Relaxed structures: Fm-3m PbSe(100) on I-42d MgSiAs2(101)

4 cells of PbSe(100) on 2 of MgSiAs2(101), with [001] along [010]; the film is strained by −0.8% and −4.0% in the plane and +0.8% along its normal. The learned potential PET-MAD placed the film on the substrate, for up to three pairs of terminations. DFT then relaxed up to 6 Å on each side of the interface, with the rest of the substrate held and the rest of the film rigid, and the same atoms of each slab alone.

The interface (40 As, 20 Mg, 32 Pb, 32 Se and 20 Si atoms), relaxed in r2SCAN+rVV10:
144
Lattice="5.9008 0 0 0 12.1927 0 0 0 64" pbc="T T F"
As 3.879 5.137 7.536
Mg 3.267 7.622 8.355
As 4.473 9.982 8.533
Mg 0.896 1.239 8.623
As 1.822 3.892 8.662
Si 2.836 11.668 9.125
Si 5.691 5.374 9.186
As 1.031 7.398 9.67
As 4.349 1.261 9.847
Si 5.776 9.337 10.432
Si 3.106 3.167 10.577
As 1.506 10.967 11.008
As 4.457 4.982 11.132
Mg 2.785 6.966 11.743
Mg 0.028 0.725 11.887
As 1.72 2.644 12.435
As 4.617 8.751 12.444
Mg 0 4.532 13.127
Mg 2.95 10.628 13.127
As 4.426 0.419 13.959
As 1.475 6.516 13.959
Si 2.95 2.197 14.418
Si 0 8.294 14.418
As 4.213 4.079 15.064
As 1.262 10.175 15.064
Si 2.95 5.96 15.709
Si 0 12.056 15.709
As 1.475 1.641 16.168
As 4.426 7.738 16.168
Mg 0 3.625 17
Mg 2.95 9.722 17
As 1.688 5.507 17.645
As 4.638 11.603 17.645
Mg 2.95 1.291 18.291
Mg 0 7.388 18.291
As 4.426 3.275 19.123
As 1.475 9.372 19.123
Si 2.95 5.053 19.582
Si 0 11.15 19.582
As 1.262 0.838 20.227
As 4.213 6.934 20.227
Si 0 2.719 20.873
Si 2.95 8.815 20.873
As 1.475 4.497 21.332
As 4.426 10.594 21.332
Mg 2.95 0.385 22.164
Mg 0 6.481 22.164
As 4.638 2.266 22.809
As 1.688 8.362 22.809
Mg 2.95 4.147 23.455
Mg 0 10.243 23.455
As 1.475 0.035 24.286
As 4.426 6.131 24.286
Si 0 1.813 24.746
Si 2.95 7.909 24.746
As 1.262 3.694 25.391
As 4.213 9.79 25.391
Si 0 5.575 26.037
Si 2.95 11.671 26.037
As 4.426 1.257 26.496
As 1.475 7.353 26.496
Mg 2.95 3.241 27.328
Mg 0 9.337 27.328
As 4.644 5.138 27.985
As 1.696 11.206 27.992
Mg 5.864 0.857 28.646
Mg 2.961 7.038 28.585
As 1.421 2.898 29.36
As 4.476 8.984 29.504
Si 0.011 4.685 29.928
Si 2.953 10.727 29.936
As 1.281 6.576 30.539
As 4.165 0.458 30.62
Si 2.972 2.465 31.06
Si 5.842 8.351 31.366
As 4.515 4.138 31.742
As 1.552 10.129 31.73
Mg 3.371 6.575 32.084
Mg 0.059 12.127 32.401
As 1.397 2.28 32.804
Pb 5.612 7.898 34.388
Se 2.72 7.437 34.511
Pb 2.533 10.481 34.574
Se 5.472 10.91 34.737
Se 2.534 1.351 34.831
Pb 2.424 4.505 34.872
Pb 5.399 1.967 35.134
Se 5.512 4.86 35.105
Se 2.539 4.678 37.929
Se 2.525 10.788 37.914
Pb 5.478 10.824 37.894
Se 5.461 1.716 38.014
Pb 5.484 4.886 37.971
Pb 2.561 7.765 37.963
Se 5.496 7.846 37.953
Pb 2.487 1.645 38.067
Se 2.531 1.687 41.04
Pb 5.481 1.687 41.04
Pb 2.531 4.735 41.04
Se 5.481 4.735 41.04
Se 2.531 7.783 41.04
Pb 5.481 7.783 41.04
Pb 2.531 10.831 41.04
Se 5.481 10.831 41.04
Pb 2.531 1.687 44.137
Se 5.481 1.687 44.137
Se 2.531 4.735 44.137
Pb 5.481 4.735 44.137
Pb 2.531 7.783 44.137
Se 5.481 7.783 44.137
Se 2.531 10.831 44.137
Pb 5.481 10.831 44.137
Se 2.531 1.687 47.234
Pb 5.481 1.687 47.234
Pb 2.531 4.735 47.234
Se 5.481 4.735 47.234
Se 2.531 7.783 47.234
Pb 5.481 7.783 47.234
Pb 2.531 10.831 47.234
Se 5.481 10.831 47.234
Pb 2.531 1.687 50.332
Se 5.481 1.687 50.332
Se 2.531 4.735 50.332
Pb 5.481 4.735 50.332
Pb 2.531 7.783 50.332
Se 5.481 7.783 50.332
Se 2.531 10.831 50.332
Pb 5.481 10.831 50.332
Se 2.538 1.672 53.531
Pb 5.487 1.676 53.535
Pb 2.536 4.724 53.535
Se 5.488 4.72 53.531
Se 2.538 7.768 53.531
Pb 5.487 7.772 53.535
Pb 2.536 10.821 53.535
Se 5.488 10.816 53.531
Pb 2.53 1.698 56.444
Pb 5.48 4.746 56.444
Pb 2.53 7.794 56.444
Pb 5.48 10.842 56.444
Se 5.484 1.692 56.463
Se 2.534 4.74 56.463
Se 5.484 7.789 56.463
Se 2.534 10.837 56.463

The strained slab of Fm-3m PbSe(100) alone (32 Pb and 32 Se atoms), relaxed in r2SCAN+rVV10:
64
Lattice="5.9008 0 0 0 12.1927 0 0 0 34.56" pbc="T T F"
Se 2.528 1.677 6.503
Pb 5.479 1.68 6.549
Pb 2.529 4.728 6.549
Se 5.479 4.725 6.503
Se 2.528 7.773 6.503
Pb 5.479 7.776 6.549
Pb 2.529 10.824 6.549
Se 5.479 10.821 6.503
Pb 2.539 1.68 9.452
Se 5.489 1.68 9.474
Se 2.539 4.728 9.474
Pb 5.489 4.729 9.452
Pb 2.539 7.777 9.452
Se 5.489 7.776 9.474
Se 2.539 10.824 9.474
Pb 5.489 10.825 9.452
Se 2.528 1.685 12.632
Pb 5.478 1.685 12.632
Pb 2.528 4.733 12.632
Se 5.478 4.733 12.632
Se 2.528 7.781 12.632
Pb 5.478 7.781 12.632
Pb 2.528 10.829 12.632
Se 5.478 10.829 12.632
Pb 2.528 1.685 15.729
Se 5.478 1.685 15.729
Se 2.528 4.733 15.729
Pb 5.478 4.733 15.729
Pb 2.528 7.781 15.729
Se 5.478 7.781 15.729
Se 2.528 10.829 15.729
Pb 5.478 10.829 15.729
Se 2.528 1.685 18.827
Pb 5.478 1.685 18.827
Pb 2.528 4.733 18.827
Se 5.478 4.733 18.827
Se 2.528 7.781 18.827
Pb 5.478 7.781 18.827
Pb 2.528 10.829 18.827
Se 5.478 10.829 18.827
Pb 2.528 1.685 21.924
Se 5.478 1.685 21.924
Se 2.528 4.733 21.924
Pb 5.478 4.733 21.924
Pb 2.528 7.781 21.924
Se 5.478 7.781 21.924
Se 2.528 10.829 21.924
Pb 5.478 10.829 21.924
Se 2.535 1.669 25.123
Pb 5.484 1.674 25.128
Pb 2.533 4.722 25.128
Se 5.485 4.718 25.123
Se 2.535 7.766 25.123
Pb 5.484 7.77 25.128
Pb 2.533 10.819 25.128
Se 5.485 10.814 25.123
Pb 2.527 1.696 28.036
Pb 5.477 4.744 28.036
Pb 2.527 7.792 28.036
Pb 5.477 10.84 28.036
Se 5.482 1.69 28.056
Se 2.531 4.738 28.056
Se 5.482 7.786 28.056
Se 2.531 10.835 28.056

The interface (40 As, 20 Mg, 32 Pb, 32 Se and 20 Si atoms), relaxed in r2SCAN+rVV10:
144
Lattice="5.9008 0 0 0 12.1927 0 0 0 64" pbc="T T F"
As 1.973 11.892 7.049
Mg 0.703 9.879 7.889
Mg 0.472 1.369 8.324
As 1.628 3.747 8.631
As 4.248 9.484 8.822
Si 2.984 11.473 9.09
As 1.258 7.453 9.585
Si 0.31 5.349 9.659
As 4.251 1.155 9.85
Si 3 3.054 10.444
Si 5.794 9.175 10.568
As 1.496 10.916 10.926
As 4.375 4.934 10.959
Mg 2.864 6.967 11.663
Mg 0.037 0.71 11.809
As 1.713 2.647 12.401
As 4.6 8.711 12.498
Mg 0 4.532 13.074
Mg 2.95 10.628 13.074
As 4.426 0.419 13.905
As 1.475 6.516 13.905
Si 2.95 2.197 14.364
Si 0 8.294 14.364
As 4.213 4.079 15.01
As 1.262 10.175 15.01
Si 2.95 5.96 15.655
Si 0 12.056 15.655
As 1.475 1.641 16.115
As 4.426 7.738 16.115
Mg 0 3.625 16.946
Mg 2.95 9.722 16.946
As 1.688 5.507 17.592
As 4.638 11.603 17.592
Mg 2.95 1.291 18.237
Mg 0 7.388 18.237
As 4.426 3.275 19.069
As 1.475 9.372 19.069
Si 2.95 5.053 19.528
Si 0 11.15 19.528
As 1.262 0.838 20.174
As 4.213 6.934 20.174
Si 0 2.719 20.819
Si 2.95 8.815 20.819
As 1.475 4.497 21.279
As 4.426 10.594 21.279
Mg 2.95 0.385 22.11
Mg 0 6.481 22.11
As 4.638 2.266 22.756
As 1.688 8.362 22.756
Mg 2.95 4.147 23.401
Mg 0 10.243 23.401
As 1.475 0.035 24.233
As 4.426 6.131 24.233
Si 0 1.813 24.692
Si 2.95 7.909 24.692
As 1.262 3.694 25.337
As 4.213 9.79 25.337
Si 0 5.575 25.983
Si 2.95 11.671 25.983
As 4.426 1.257 26.442
As 1.475 7.353 26.442
Mg 2.95 3.241 27.274
Mg 0 9.337 27.274
As 4.63 5.135 27.945
As 1.656 11.255 27.861
Mg 2.922 7.005 28.613
Mg 5.802 0.775 28.681
As 4.376 9.052 29.276
As 1.339 2.866 29.4
Si 2.848 10.794 29.802
Si 5.862 4.751 29.92
As 1.271 6.572 30.628
Si 3.163 2.418 30.688
As 4.178 0.345 30.762
Si 5.871 8.553 31.036
As 1.253 10.495 31.488
As 4.537 3.948 31.737
Mg 3.061 5.999 32.534
As 4.449 8.153 32.794
Mg 3.504 10.64 32.848
Pb 0.273 6.405 34.305
Se 3.731 11.796 35.135
Se 0.827 2.786 35.316
Pb 3.794 2.822 35.31
Se 3.583 5.73 35.268
Pb 0.786 12.075 35.374
Se 0.882 8.852 35.551
Pb 3.788 8.814 35.688
Pb 0.82 2.844 38.247
Se 3.772 2.723 38.286
Se 0.805 11.906 38.305
Se 0.796 5.803 38.477
Pb 3.738 5.761 38.461
Pb 0.841 8.762 38.459
Pb 3.755 11.891 38.525
Se 3.793 8.852 38.603
Se 0.816 2.749 41.544
Pb 3.766 2.749 41.544
Pb 0.816 5.797 41.544
Se 3.766 5.797 41.544
Se 0.816 8.845 41.544
Pb 3.766 8.845 41.544
Pb 0.816 11.894 41.544
Se 3.766 11.894 41.544
Pb 0.816 2.749 44.641
Se 3.766 2.749 44.641
Se 0.816 5.797 44.641
Pb 3.766 5.797 44.641
Pb 0.816 8.845 44.641
Se 3.766 8.845 44.641
Se 0.816 11.894 44.641
Pb 3.766 11.894 44.641
Se 0.816 2.749 47.738
Pb 3.766 2.749 47.738
Pb 0.816 5.797 47.738
Se 3.766 5.797 47.738
Se 0.816 8.845 47.738
Pb 3.766 8.845 47.738
Pb 0.816 11.894 47.738
Se 3.766 11.894 47.738
Pb 0.816 2.749 50.836
Se 3.766 2.749 50.836
Se 0.816 5.797 50.836
Pb 3.766 5.797 50.836
Pb 0.816 8.845 50.836
Se 3.766 8.845 50.836
Se 0.816 11.894 50.836
Pb 3.766 11.894 50.836
Se 0.822 2.734 54.035
Pb 3.771 2.738 54.039
Pb 0.821 5.787 54.039
Se 3.773 5.782 54.035
Se 0.822 8.83 54.035
Pb 3.771 8.835 54.039
Pb 0.821 11.883 54.039
Se 3.773 11.878 54.035
Pb 0.815 2.76 56.948
Pb 3.765 5.808 56.948
Pb 0.815 8.857 56.948
Pb 3.765 11.905 56.948
Se 3.769 2.754 56.967
Se 0.819 5.803 56.967
Se 3.769 8.851 56.967
Se 0.819 11.899 56.967
